Crystal record: Cs2KRbSe6 (Cm)

Cs2KRbSe6 was modelled from CsRbTe3 (Cmc21; itself a constructed crystal) by replacing 50% of the Rb by K in an ordered pattern, then replacing Te by Se.

Structure relaxed by r2SCAN in the program VASP. Relaxed separately: the hybrid HSE06 (VASP) and PBEsol (VASP).

Computing times, on virtual CPUs of a shared AMD EPYC server
Method | k-points | One run
r2SCAN (VASP) | 4×4×3 | not given
r2SCAN (GPAW) | 4×4×3 | 3.4 min on 6 CPUs
PBEsol (VASP) | 4×4×3 | not given
SCAN (GPAW) | 4×4×3 | 5.2 min on 2 CPUs
MS0 (VASP) | 4×4×3 | not given
PBE0 (VASP) | 2×2×2 | not given
HSE06 (VASP) | 3×3×2 | not given
One run is the wall time to compute the 10-atom cell from scratch, at fixed geometry with those k-points, plus any analysis of its bands, orbitals and charges, which differs between methods. Semilocal runs correct the energies, forces and stresses of HSE06 (VASP) for a coarse k-mesh, and a single run's time leaves them out.

The HSE06 k-mesh is coarse, which can put its gap about 0.05 eV off.

Property | Method and value
Band gap (eV) | r2SCAN gives 1.08, HSE06 gives 1.79, PBEsol gives 0.73
Formation energy (eV/atom) | r2SCAN gives −0.976, HSE06 gives −0.905, PBEsol gives −0.815
Volume per atom (Å³) | r2SCAN gives 35.85, HSE06 gives 36.71, PBEsol gives 33.37
Bulk modulus (GPa) | r2SCAN gives 15, PBEsol gives 15

In r2SCAN the gap is indirect; the valence edge is mainly Se p; the conduction edge is mainly Se p. PBE0 typically makes a semiconductor's gap 0.5 eV too wide. The hybrid PBE0 in the program VASP disagrees on the band gap, giving 2.41 eV.

At 0 K, PBEsol finds no imaginary vibration at the zone centre.

{"space_group": "Cm (No. 8)", "abc_angstrom": [10.888, 8.119, 8.11], "angles": [90, 90.17, 90], "sites": [["K", "2a", 0.5996, 0, 0.2796], ["Rb", "2a", 0.3993, 0, 0.7789], ["Se", "2a", 0.7108, 0, 0.8259], ["Se", "2a", 0.2918, 0, 0.3307], ["Se", "4b", 0.1657, 0.2723, 0.6514], ["Se", "4b", 0.3331, 0.2302, 0.1576], ["Cs", "2a", 0.9321, 0, 0.4951], ["Cs", "2a", 0.069, 0, 0.9951]]}